Relaxed structures: RbLiCdS2

One point defect at a time was put into RbLiCdS2: Li vacancy; Li-on-Cd antisite. The perfect cell has 25 atoms. Its lattice was held, and the atoms relaxed.

RbLiCdS2 (I-4m2), relaxed in r2SCAN+D3(BJ):
{"group": "I-4m2", "cell": {"a": 4.158, "c": 13.68}, "sites": [["Cd", "2d", 0, 0.5, 0.75], ["Li", "2c", 0, 0.5, 0.25], ["Rb", "2a", 0, 0, 0], ["S", "4e", 0, 0, 0.3556]]}

A neutral Li vacancy in RbLiCdS2 (I-4m2), 25-atom cell, relaxed in r2SCAN:
{"group": "I-4", "cell": {"a": 9.384, "c": 13.852}, "sites": [["Cd", "2c", 0, 0.5, 0.25], ["Cd", "8g", 0.0947, 0.782, 0.7494], ["Li", "8g", 0.0919, 0.8024, 0.2455], ["Rb", "2a", 0, 0, 0], ["Rb", "8g", 0.0958, 0.3014, 0.5011], ["S", "4e", 0, 0, 0.3481], ["S", "8g", 0.106, 0.2864, 0.8609], ["S", "8g", 0.109, 0.3012, 0.1494]]}

A neutral Li vacancy in RbLiCdS2 (I-4m2), 25-atom cell, relaxed in PBEsol:
{"group": "I-4", "cell": {"a": 9.273, "c": 13.661}, "sites": [["Cd", "2c", 0, 0.5, 0.25], ["Cd", "8g", 0.0948, 0.7826, 0.7493], ["Li", "8g", 0.0921, 0.8024, 0.2456], ["Rb", "2a", 0, 0, 0], ["Rb", "8g", 0.0959, 0.3014, 0.501], ["S", "4e", 0, 0, 0.3503], ["S", "8g", 0.1057, 0.2867, 0.8623], ["S", "8g", 0.1089, 0.3011, 0.1474]]}

A neutral Li vacancy in RbLiCdS2 (I-4m2), 25-atom cell, relaxed in r2SCAN+D3(BJ):
{"group": "I-4", "cell": {"a": 9.297, "c": 13.68}, "sites": [["Cd", "2d", 0, 0.5, 0.75], ["Cd", "8g", 0.0944, 0.7815, 0.2494], ["Li", "8g", 0.092, 0.8025, 0.7452], ["Rb", "2b", 0, 0, 0.5], ["Rb", "8g", 0.0953, 0.3014, 0.001], ["S", "4e", 0, 0, 0.1504], ["S", "8g", 0.1057, 0.2871, 0.363], ["S", "8g", 0.1091, 0.3009, 0.6477]]}

A neutral Li-on-Cd antisite in RbLiCdS2 (I-4m2), 25-atom cell, spin-polarized, relaxed in r2SCAN:
{"group": "I-4", "cell": {"a": 9.384, "c": 13.852}, "sites": [["Cd", "8g", 0.1002, 0.8027, 0.7546], ["Li", "2c", 0, 0.5, 0.25], ["Li", "2d", 0, 0.5, 0.75], ["Li", "8g", 0.0984, 0.7911, 0.2507], ["Rb", "2a", 0, 0, 0], ["Rb", "8g", 0.1, 0.3015, 0.497], ["S", "4e", 0, 0, 0.3522], ["S", "8g", 0.0967, 0.304, 0.1498], ["S", "8g", 0.1026, 0.3024, 0.8528]]}

A neutral Li-on-Cd antisite in RbLiCdS2 (I-4m2), 25-atom cell, spin-polarized, relaxed in PBEsol:
{"group": "I-4", "cell": {"a": 9.273, "c": 13.661}, "sites": [["Cd", "8g", 0.1005, 0.8025, 0.7545], ["Li", "2c", 0, 0.5, 0.25], ["Li", "2d", 0, 0.5, 0.75], ["Li", "8g", 0.0984, 0.7919, 0.2506], ["Rb", "2a", 0, 0, 0], ["Rb", "8g", 0.1006, 0.3016, 0.4971], ["S", "4e", 0, 0, 0.3539], ["S", "8g", 0.0969, 0.3043, 0.1479], ["S", "8g", 0.1027, 0.3022, 0.8546]]}

A neutral Li-on-Cd antisite in RbLiCdS2 (I-4m2), 25-atom cell, spin-polarized, relaxed in r2SCAN+D3(BJ):
{"group": "I-4", "cell": {"a": 9.297, "c": 13.68}, "sites": [["Cd", "8g", 0.1005, 0.8027, 0.7546], ["Li", "2c", 0, 0.5, 0.25], ["Li", "2d", 0, 0.5, 0.75], ["Li", "8g", 0.0983, 0.7911, 0.2508], ["Rb", "2a", 0, 0, 0], ["Rb", "8g", 0.1002, 0.3013, 0.4974], ["S", "4e", 0, 0, 0.3541], ["S", "8g", 0.0963, 0.3049, 0.1482], ["S", "8g", 0.1025, 0.3024, 0.8546]]}
